Relaxed structures from a DFT study of Nb on Ru's site at the basal ⟨a⟩ edge dislocation in Ru (P63/mmc)

They can include metastable forms and reference structures, such as a clean host or a free molecule. Learned potentials proposed many of the starting structures, and made any amorphous part.

The defect in the perfect supercell (NbRu255), relaxed in PBEsol with the first 18 atoms held:
256
Lattice="21.528 0 0 10.764 16.9908 0 0 0 9.3219" pbc="T T T"
Ru 9.419 6.372 0.775
Ru 12.11 6.372 0.775
Ru 20.183 10.619 0.775
Ru 22.874 10.619 0.775
Ru 10.764 0 1.555
Ru 10.764 4.248 1.555
Ru 21.528 12.743 1.555
Ru 10.764 2.124 3.106
Ru 21.528 14.867 3.106
Ru 9.419 6.372 5.436
Ru 12.11 6.372 5.436
Ru 20.183 10.619 5.436
Ru 22.874 10.619 5.436
Ru 10.764 0 6.216
Ru 10.764 4.248 6.216
Ru 21.528 12.743 6.216
Ru 10.764 2.124 7.767
Ru 21.528 14.867 7.767
Ru 4.043 2.129 0.774
Ru 6.733 2.125 0.774
Ru 9.419 2.124 0.775
Ru 12.109 2.124 0.776
Ru 14.795 2.125 0.774
Ru 17.486 2.129 0.775
Ru 20.165 2.15 0.768
Ru 1.364 2.151 0.766
Ru 4.04 6.375 0.775
Ru 6.729 6.372 0.775
Ru 14.8 6.372 0.776
Ru 17.489 6.375 0.775
Ru 20.183 6.373 0.776
Ru 22.875 6.373 0.776
Ru 6.725 10.615 0.775
Ru 9.418 10.618 0.775
Ru 12.111 10.617 0.776
Ru 14.804 10.615 0.775
Ru 17.493 10.618 0.776
Ru 25.564 10.619 0.775
Ru 9.402 14.841 0.767
Ru 12.128 14.841 0.767
Ru 14.808 14.862 0.775
Ru 17.498 14.866 0.774
Ru 20.183 14.867 0.776
Ru 22.873 14.867 0.775
Ru 25.559 14.866 0.775
Ru 28.25 14.862 0.775
Nb 0 -0.001 1.556
Ru 2.724 -0.001 1.562
Ru 5.395 0 1.552
Ru 8.074 0 1.555
Ru 13.455 0 1.555
Ru 16.135 -0.001 1.553
Ru 18.807 0 1.562
Ru 5.387 4.25 1.556
Ru 8.075 4.247 1.555
Ru 13.454 4.247 1.555
Ru 16.142 4.249 1.556
Ru 21.529 4.238 1.555
Ru 2.699 4.259 1.561
Ru 18.831 4.259 1.562
Ru 5.383 8.495 1.556
Ru 8.073 8.494 1.556
Ru 10.764 8.499 1.555
Ru 13.456 8.493 1.556
Ru 16.147 8.495 1.556
Ru 18.838 8.496 1.556
Ru 21.529 8.491 1.555
Ru 24.22 8.496 1.557
Ru 8.067 12.731 1.561
Ru 13.463 12.731 1.561
Ru 16.151 12.74 1.555
Ru 18.839 12.743 1.555
Ru 24.218 12.743 1.556
Ru 26.906 12.741 1.556
Ru 10.765 12.752 1.555
Ru 2.688 2.122 3.103
Ru 5.384 2.124 3.106
Ru 8.074 2.125 3.105
Ru 13.454 2.125 3.106
Ru 16.144 2.124 3.106
Ru 18.84 2.123 3.104
Ru 21.529 2.149 3.124
Ru 5.384 6.372 3.106
Ru 8.073 6.372 3.105
Ru 10.765 6.371 3.104
Ru 13.455 6.371 3.106
Ru 16.145 6.372 3.106
Ru 18.837 6.372 3.106
Ru 21.529 6.373 3.106
Ru 24.22 6.373 3.105
Ru 8.073 10.618 3.106
Ru 10.764 10.618 3.106
Ru 13.456 10.617 3.106
Ru 16.148 10.618 3.106
Ru 18.838 10.619 3.106
Ru 21.528 10.62 3.104
Ru 24.219 10.619 3.105
Ru 26.909 10.619 3.106
Ru 10.764 14.841 3.126
Ru 13.452 14.868 3.104
Ru 16.148 14.867 3.105
Ru 18.838 14.866 3.105
Ru 24.218 14.866 3.106
Ru 26.908 14.866 3.106
Ru 29.604 14.867 3.104
Ru 1.37 0 3.905
Ru 4.039 0 3.888
Ru 6.732 -0.001 3.887
Ru 9.42 0 3.886
Ru 12.109 -0.001 3.886
Ru 14.797 0 3.887
Ru 17.491 -0.001 3.889
Ru 20.161 -0.001 3.905
Ru 4.039 4.248 3.885
Ru 6.729 4.247 3.885
Ru 9.42 4.248 3.886
Ru 12.109 4.247 3.886
Ru 14.8 4.247 3.886
Ru 17.491 4.248 3.886
Ru 20.175 4.259 3.887
Ru 22.883 4.259 3.888
Ru 6.728 8.494 3.886
Ru 9.419 8.493 3.885
Ru 12.111 8.493 3.886
Ru 14.802 8.494 3.886
Ru 17.492 8.496 3.886
Ru 20.183 8.497 3.886
Ru 22.875 8.497 3.886
Ru 25.565 8.496 3.886
Ru 9.41 12.731 3.887
Ru 12.119 12.731 3.887
Ru 14.803 12.742 3.886
Ru 17.494 12.743 3.886
Ru 20.184 12.743 3.886
Ru 22.874 12.743 3.886
Ru 25.564 12.743 3.886
Ru 28.255 12.742 3.886
Ru 1.35 2.129 5.438
Ru 4.042 2.125 5.434
Ru 6.731 2.124 5.436
Ru 9.419 2.124 5.436
Ru 12.108 2.124 5.436
Ru 14.797 2.124 5.437
Ru 17.487 2.125 5.435
Ru 20.179 2.129 5.439
Ru 4.038 6.373 5.436
Ru 6.728 6.371 5.436
Ru 14.8 6.371 5.436
Ru 17.491 6.373 5.436
Ru 20.182 6.376 5.438
Ru 22.875 6.376 5.438
Ru 6.726 10.617 5.436
Ru 9.418 10.614 5.438
Ru 12.111 10.614 5.438
Ru 14.802 10.617 5.436
Ru 17.493 10.62 5.436
Ru 25.564 10.62 5.436
Ru 9.416 14.86 5.439
Ru 12.114 14.861 5.439
Ru 14.806 14.865 5.435
Ru 17.495 14.867 5.436
Ru 20.183 14.867 5.436
Ru 22.873 14.867 5.436
Ru 25.561 14.867 5.436
Ru 28.251 14.865 5.435
Ru 0.001 -0.001 6.216
Ru 2.701 -0.001 6.219
Ru 5.391 0 6.216
Ru 8.077 0 6.216
Ru 13.453 -0.001 6.216
Ru 16.139 -0.001 6.216
Ru 18.829 -0.001 6.219
Ru 5.384 4.248 6.217
Ru 8.075 4.248 6.216
Ru 13.454 4.248 6.216
Ru 16.145 4.248 6.217
Ru 2.695 4.251 6.216
Ru 18.834 4.251 6.216
Ru 21.529 4.251 6.217
Ru 5.383 8.495 6.217
Ru 8.073 8.494 6.217
Ru 10.765 8.492 6.216
Ru 13.456 8.494 6.216
Ru 16.147 8.495 6.217
Ru 18.838 8.496 6.217
Ru 21.529 8.498 6.217
Ru 24.22 8.496 6.217
Ru 8.07 12.739 6.216
Ru 10.765 12.739 6.216
Ru 13.46 12.739 6.216
Ru 16.149 12.742 6.217
Ru 18.84 12.742 6.216
Ru 24.218 12.742 6.216
Ru 26.909 12.742 6.217
Ru 2.696 2.131 7.766
Ru 5.383 2.125 7.766
Ru 8.074 2.124 7.765
Ru 13.453 2.124 7.766
Ru 16.145 2.125 7.767
Ru 18.833 2.13 7.767
Ru 21.529 2.122 7.772
Ru 5.383 6.372 7.766
Ru 8.074 6.371 7.766
Ru 10.764 6.371 7.767
Ru 13.455 6.37 7.766
Ru 16.146 6.372 7.766
Ru 18.835 6.376 7.766
Ru 21.529 6.374 7.768
Ru 24.222 6.376 7.766
Ru 8.071 10.614 7.765
Ru 10.764 10.616 7.767
Ru 13.457 10.614 7.765
Ru 16.147 10.618 7.766
Ru 18.838 10.62 7.767
Ru 21.528 10.62 7.767
Ru 24.218 10.62 7.766
Ru 26.91 10.618 7.766
Ru 10.765 14.868 7.772
Ru 13.46 14.86 7.767
Ru 16.147 14.865 7.766
Ru 18.839 14.866 7.765
Ru 24.218 14.867 7.766
Ru 26.91 14.866 7.767
Ru 29.597 14.86 7.768
Ru 1.358 -0.001 8.52
Ru 4.038 -0.001 8.544
Ru 6.732 0 8.546
Ru 9.42 0 8.546
Ru 12.109 0 8.547
Ru 14.797 0 8.547
Ru 17.492 -0.001 8.545
Ru 20.172 0 8.521
Ru 6.729 4.248 8.547
Ru 9.42 4.247 8.547
Ru 12.109 4.248 8.547
Ru 14.801 4.248 8.547
Ru 4.039 4.252 8.547
Ru 17.491 4.251 8.547
Ru 20.186 4.259 8.539
Ru 22.872 4.259 8.538
Ru 6.728 8.493 8.547
Ru 9.419 8.493 8.547
Ru 12.11 8.493 8.547
Ru 14.802 8.493 8.547
Ru 17.492 8.497 8.547
Ru 20.184 8.497 8.547
Ru 22.874 8.497 8.547
Ru 25.566 8.497 8.547
Ru 9.421 12.73 8.538
Ru 12.108 12.731 8.539
Ru 14.803 12.739 8.547
Ru 17.493 12.742 8.547
Ru 20.184 12.743 8.547
Ru 22.873 12.743 8.547
Ru 25.565 12.742 8.547
Ru 28.254 12.739 8.547
